Relaxed structures: P63mc ZnO(11-20) on R-3m SrCN2(01-12)

3 cells of ZnO(11-20) on 4 of SrCN2(01-12), with [1-100] along [01-1-1]; the film is strained by +1.3% and −1.2% in the plane and +0.1% along its normal. The learned potential PET-MAD placed the film on the substrate, for up to three pairs of terminations. DFT then relaxed up to 6 Å on each side of the interface, with the rest of the substrate held and the rest of the film rigid, and the same atoms of each slab alone.

The interface (24 C, 48 N, 84 O, 24 Sr and 84 Zn atoms), relaxed in r2SCAN+rVV10:
264
Lattice="0 5.533 0 -15.8087 0 0 0 0 53.76" pbc="T T F"
N -15.807 2.302 7.383
N -11.855 2.302 7.383
N -7.903 2.302 7.383
N -3.95 2.302 7.383
C -15.806 1.136 7.737
C -11.854 1.136 7.737
C -7.902 1.136 7.737
C -3.95 1.136 7.737
Sr -13.829 3.843 7.78
Sr -9.877 3.843 7.78
Sr -5.925 3.843 7.78
Sr -1.973 3.843 7.78
N -15.805 5.491 8.12
N -11.853 5.491 8.12
N -7.901 5.491 8.12
N -3.949 5.491 8.12
N -13.834 3.756 10.344
N -9.881 3.756 10.344
N -5.929 3.756 10.344
N -1.977 3.756 10.344
C -13.834 2.625 10.819
C -9.882 2.625 10.819
C -5.929 2.625 10.819
C -1.977 2.625 10.819
Sr -11.856 5.396 10.78
Sr -7.904 5.396 10.78
Sr -3.952 5.396 10.78
Sr 0.001 5.396 10.78
N -13.833 1.496 11.299
N -9.881 1.496 11.299
N -5.929 1.496 11.299
N -1.977 1.496 11.299
N -11.857 5.188 13.413
N -7.904 5.188 13.413
N -3.952 5.188 13.413
N 0 5.188 13.413
Sr -13.833 1.298 13.921
Sr -9.88 1.298 13.921
Sr -5.928 1.298 13.921
Sr -1.976 1.298 13.921
C -11.857 4.065 13.921
C -7.904 4.065 13.921
C -3.952 4.065 13.921
C 0 4.065 13.921
N -11.857 2.942 14.429
N -7.904 2.942 14.429
N -3.952 2.942 14.429
N 0 2.942 14.429
N -13.833 1.066 16.531
N -9.88 1.066 16.531
N -5.928 1.066 16.531
N -1.976 1.066 16.531
Sr -11.857 2.71 17.039
Sr -7.904 2.71 17.039
Sr -3.952 2.71 17.039
Sr 0 2.71 17.039
C -13.833 5.476 17.039
C -9.88 5.476 17.039
C -5.928 5.476 17.039
C -1.976 5.476 17.039
N -13.833 4.354 17.548
N -9.88 4.354 17.548
N -5.928 4.354 17.548
N -1.976 4.354 17.548
N -7.903 2.268 19.588
N -0.064 2.777 19.648
N -11.947 2.443 19.677
N -3.813 2.568 19.669
C -7.883 1.16 20.117
C -3.991 1.428 20.102
C -15.795 1.63 20.079
Sr -13.84 4.281 20.116
Sr -1.982 4.429 20.104
C -11.856 1.313 20.157
Sr -9.87 3.961 20.202
Sr -5.935 3.972 20.154
N -15.718 0.491 20.529
N -11.775 0.182 20.638
N -4.156 0.3 20.559
N -7.861 0.048 20.652
N -9.782 1.941 22.479
N -6.215 2.444 22.537
N -14.156 4.397 22.728
N -1.909 4.86 22.668
C -9.827 3.065 22.92
C -1.96 3.698 23.012
Sr -15.739 0.949 23.149
Sr -3.984 0.967 23.146
C -13.754 3.314 23.115
C -5.853 3.483 23.058
Sr -7.843 0.36 23.232
Sr -11.796 0.325 23.277
N -2.01 2.501 23.347
N -9.876 4.257 23.306
N -13.367 2.216 23.541
N -5.491 4.564 23.559
O -10.59 2.191 25.39
O -5.124 2.206 25.354
O -15.735 2.434 25.404
Zn -12.455 2.62 25.398
Zn -1.86 2.719 25.436
Zn -9.775 3.958 25.4
Zn -4.559 4.123 25.373
O -7.854 4.294 25.415
O -12.995 4.512 25.404
O -2.7 4.449 25.493
Zn -6.904 2.702 25.707
Zn -14.81 4.054 25.668
O -10.402 5.071 26.933
Zn -9.819 1.426 26.965
Zn -4.462 1.393 26.992
Zn -15.079 1.5 26.988
O -7.829 1.548 26.969
O -13.111 1.618 26.986
O -2.505 1.616 26.956
O -5.229 5.105 26.981
O -15.714 5.181 26.97
Zn -7.189 5.231 26.999
Zn -12.358 5.328 27.033
Zn -1.897 5.276 26.997
O -15.708 2.445 28.614
O -10.439 2.371 28.601
Zn -7.144 2.422 28.635
O -5.171 2.376 28.58
Zn -12.412 2.486 28.602
Zn -1.876 2.484 28.604
Zn -9.778 4.226 28.596
Zn -4.506 4.237 28.588
Zn -15.049 4.297 28.631
O -13.073 4.342 28.602
O -7.806 4.273 28.619
O -2.535 4.333 28.629
Zn -15.038 1.532 30.215
O -13.065 1.54 30.209
Zn -9.782 1.495 30.224
O -7.805 1.504 30.226
Zn -4.508 1.504 30.216
O -2.534 1.543 30.209
O -15.706 5.215 30.227
Zn -12.409 5.218 30.229
O -10.435 5.171 30.201
Zn -7.13 5.187 30.218
O -5.16 5.178 30.205
Zn -1.876 5.224 30.233
O -15.701 2.432 31.829
Zn -12.413 2.428 31.83
O -10.432 2.432 31.829
Zn -7.144 2.428 31.83
O -5.162 2.432 31.829
Zn -1.874 2.428 31.83
Zn -15.048 4.289 31.829
O -13.066 4.285 31.83
Zn -9.778 4.289 31.829
O -7.797 4.285 31.83
Zn -4.509 4.289 31.829
O -2.527 4.285 31.83
Zn -15.048 1.522 33.447
O -13.066 1.518 33.448
Zn -9.778 1.522 33.447
O -7.797 1.518 33.448
Zn -4.509 1.522 33.447
O -2.527 1.518 33.448
O -15.701 5.199 33.447
Zn -12.413 5.195 33.448
O -10.432 5.199 33.447
Zn -7.144 5.195 33.448
O -5.162 5.199 33.447
Zn -1.874 5.195 33.448
O -15.701 2.432 35.065
Zn -12.413 2.428 35.066
O -10.432 2.432 35.065
Zn -7.144 2.428 35.066
O -5.162 2.432 35.065
Zn -1.874 2.428 35.066
Zn -15.048 4.289 35.066
O -13.066 4.285 35.066
Zn -9.778 4.289 35.066
O -7.797 4.285 35.066
Zn -4.509 4.289 35.066
O -2.527 4.285 35.066
Zn -15.048 1.522 36.684
O -13.066 1.518 36.684
Zn -9.778 1.522 36.684
O -7.797 1.518 36.684
Zn -4.509 1.522 36.684
O -2.527 1.518 36.684
O -15.701 5.199 36.683
Zn -12.413 5.195 36.684
O -10.432 5.199 36.683
Zn -7.144 5.195 36.684
O -5.162 5.199 36.683
Zn -1.874 5.195 36.684
O -15.701 2.432 38.301
Zn -12.413 2.428 38.302
O -10.432 2.432 38.301
Zn -7.144 2.428 38.302
O -5.162 2.432 38.301
Zn -1.874 2.428 38.302
Zn -15.048 4.289 38.302
O -13.066 4.285 38.302
Zn -9.778 4.289 38.302
O -7.797 4.285 38.302
Zn -4.509 4.289 38.302
O -2.527 4.285 38.302
Zn -15.048 1.522 39.92
O -13.066 1.518 39.92
Zn -9.778 1.522 39.92
O -7.797 1.518 39.92
Zn -4.509 1.522 39.92
O -2.527 1.518 39.92
O -15.701 5.199 39.919
Zn -12.413 5.195 39.921
O -10.432 5.199 39.919
Zn -7.144 5.195 39.921
O -5.162 5.199 39.919
Zn -1.874 5.195 39.921
O -15.701 2.432 41.538
Zn -12.413 2.428 41.539
O -10.432 2.432 41.538
Zn -7.144 2.428 41.539
O -5.162 2.432 41.538
Zn -1.874 2.428 41.539
Zn -15.048 4.289 41.538
O -13.066 4.285 41.538
Zn -9.778 4.289 41.538
O -7.797 4.285 41.538
Zn -4.509 4.289 41.538
O -2.527 4.285 41.538
Zn -15.035 1.502 43.127
Zn -9.766 1.502 43.127
Zn -4.496 1.502 43.127
Zn -12.401 5.216 43.127
Zn -7.131 5.216 43.127
Zn -1.862 5.216 43.127
O -13.058 1.538 43.162
O -7.788 1.538 43.162
O -2.519 1.538 43.162
O -15.693 5.182 43.16
O -10.423 5.182 43.16
O -5.154 5.182 43.16
O -15.707 2.404 44.759
O -10.437 2.404 44.759
O -5.168 2.404 44.759
Zn -12.41 2.48 44.81
Zn -7.14 2.48 44.81
Zn -1.871 2.48 44.81
Zn -15.044 4.242 44.809
Zn -9.774 4.242 44.809
Zn -4.505 4.242 44.809
O -13.073 4.319 44.761
O -7.803 4.319 44.761
O -2.534 4.319 44.761
Zn -14.898 1.292 46.132
Zn -9.629 1.292 46.132
Zn -4.359 1.292 46.132
Zn -12.263 5.429 46.134
Zn -6.993 5.429 46.134
Zn -1.724 5.429 46.134
O -13.079 1.562 46.377
O -7.809 1.562 46.377
O -2.539 1.562 46.377
O -15.712 5.161 46.377
O -10.442 5.161 46.377
O -5.172 5.161 46.377

The strained slab of P63mc ZnO(11-20) alone (84 O and 84 Zn atoms), relaxed in r2SCAN+rVV10:
168
Lattice="0 5.533 0 -15.8087 0 0 0 0 34.56" pbc="T T F"
O -15.734 2.396 6.782
O -10.465 2.395 6.781
O -5.196 2.395 6.781
O -13.102 4.329 6.781
O -7.832 4.33 6.78
O -2.562 4.33 6.781
Zn -12.285 2.664 7.025
Zn -7.016 2.664 7.025
Zn -1.746 2.665 7.026
Zn -14.921 4.061 7.027
Zn -9.651 4.061 7.028
Zn -4.381 4.061 7.028
Zn -15.067 1.476 8.348
Zn -9.797 1.477 8.348
Zn -4.528 1.477 8.348
Zn -12.434 5.247 8.348
Zn -7.164 5.247 8.348
Zn -1.894 5.248 8.348
O -13.096 1.553 8.399
O -7.826 1.552 8.398
O -2.557 1.553 8.399
O -15.73 5.173 8.402
O -10.462 5.173 8.402
O -5.192 5.173 8.402
O -15.716 2.416 9.997
O -10.447 2.416 9.997
O -5.177 2.416 9.997
Zn -12.424 2.451 10.032
Zn -7.155 2.451 10.032
Zn -1.885 2.451 10.033
Zn -15.059 4.269 10.033
O -13.082 4.306 9.996
Zn -9.789 4.269 10.033
O -7.812 4.306 9.995
Zn -4.52 4.269 10.033
O -2.542 4.306 9.996
Zn -15.067 1.518 11.615
O -13.088 1.522 11.624
Zn -9.797 1.518 11.615
O -7.819 1.521 11.624
Zn -4.527 1.518 11.615
O -2.549 1.522 11.624
O -15.723 5.199 11.625
Zn -12.433 5.2 11.617
O -10.454 5.199 11.625
Zn -7.163 5.2 11.617
O -5.184 5.199 11.625
Zn -1.893 5.2 11.617
O -15.717 2.433 13.231
Zn -12.429 2.429 13.232
O -10.448 2.433 13.231
Zn -7.16 2.429 13.232
O -5.178 2.433 13.231
Zn -1.89 2.429 13.232
Zn -15.064 4.289 13.232
O -13.082 4.285 13.232
Zn -9.794 4.289 13.232
O -7.813 4.285 13.232
Zn -4.525 4.289 13.232
O -2.543 4.285 13.232
Zn -15.064 1.522 14.85
O -13.082 1.519 14.85
Zn -9.794 1.522 14.85
O -7.813 1.519 14.85
Zn -4.525 1.522 14.85
O -2.543 1.519 14.85
O -15.717 5.199 14.849
O -10.448 5.199 14.849
O -5.178 5.199 14.849
Zn -12.429 5.195 14.85
Zn -7.16 5.195 14.85
Zn -1.89 5.195 14.85
O -15.717 2.433 16.467
Zn -12.429 2.429 16.468
O -10.448 2.433 16.467
Zn -7.16 2.429 16.468
O -5.178 2.433 16.467
Zn -1.89 2.429 16.468
Zn -15.064 4.289 16.468
O -13.082 4.285 16.468
Zn -9.794 4.289 16.468
O -7.813 4.285 16.468
Zn -4.525 4.289 16.468
O -2.543 4.285 16.468
Zn -15.064 1.522 18.086
O -13.082 1.519 18.086
Zn -9.794 1.522 18.086
O -7.813 1.519 18.086
Zn -4.525 1.522 18.086
O -2.543 1.519 18.086
O -15.717 5.199 18.085
Zn -12.429 5.195 18.087
O -10.448 5.199 18.085
Zn -7.16 5.195 18.087
O -5.178 5.199 18.085
Zn -1.89 5.195 18.087
O -15.717 2.433 19.703
Zn -12.429 2.429 19.705
O -10.448 2.433 19.703
Zn -7.16 2.429 19.705
O -5.178 2.433 19.703
Zn -1.89 2.429 19.705
Zn -15.064 4.289 19.704
O -13.082 4.285 19.704
Zn -9.794 4.289 19.704
O -7.813 4.285 19.704
Zn -4.525 4.289 19.704
O -2.543 4.285 19.704
Zn -15.064 1.522 21.322
O -13.082 1.519 21.322
Zn -9.794 1.522 21.322
O -7.813 1.519 21.322
Zn -4.525 1.522 21.322
O -2.543 1.519 21.322
O -15.717 5.199 21.322
Zn -12.429 5.195 21.323
O -10.448 5.199 21.322
Zn -7.16 5.195 21.323
O -5.178 5.199 21.322
Zn -1.89 5.195 21.323
O -15.717 2.433 22.94
Zn -12.429 2.429 22.941
O -10.448 2.433 22.94
Zn -7.16 2.429 22.941
O -5.178 2.433 22.94
Zn -1.89 2.429 22.941
Zn -15.064 4.289 22.94
O -13.082 4.285 22.94
Zn -9.794 4.289 22.94
O -7.813 4.285 22.94
Zn -4.525 4.289 22.94
O -2.543 4.285 22.94
Zn -15.052 1.503 24.529
Zn -9.782 1.503 24.529
Zn -4.512 1.503 24.529
Zn -12.417 5.216 24.529
Zn -7.148 5.216 24.529
Zn -1.878 5.216 24.529
O -13.074 1.538 24.564
O -7.805 1.538 24.564
O -2.535 1.538 24.564
O -15.709 5.182 24.562
O -10.44 5.182 24.562
O -5.17 5.182 24.562
O -15.723 2.405 26.161
O -10.454 2.405 26.161
O -5.184 2.405 26.161
Zn -12.426 2.48 26.212
Zn -7.157 2.48 26.212
Zn -1.887 2.48 26.212
Zn -15.06 4.242 26.212
Zn -9.791 4.242 26.212
Zn -4.521 4.242 26.212
O -13.089 4.319 26.163
O -7.819 4.319 26.163
O -2.55 4.319 26.163
Zn -14.914 1.293 27.534
Zn -9.645 1.293 27.534
Zn -4.375 1.293 27.534
Zn -12.279 5.429 27.536
Zn -7.01 5.429 27.536
Zn -1.74 5.429 27.536
O -13.095 1.562 27.779
O -7.825 1.562 27.779
O -2.556 1.562 27.779
O -15.728 5.161 27.78
O -10.458 5.161 27.78
O -5.189 5.161 27.78
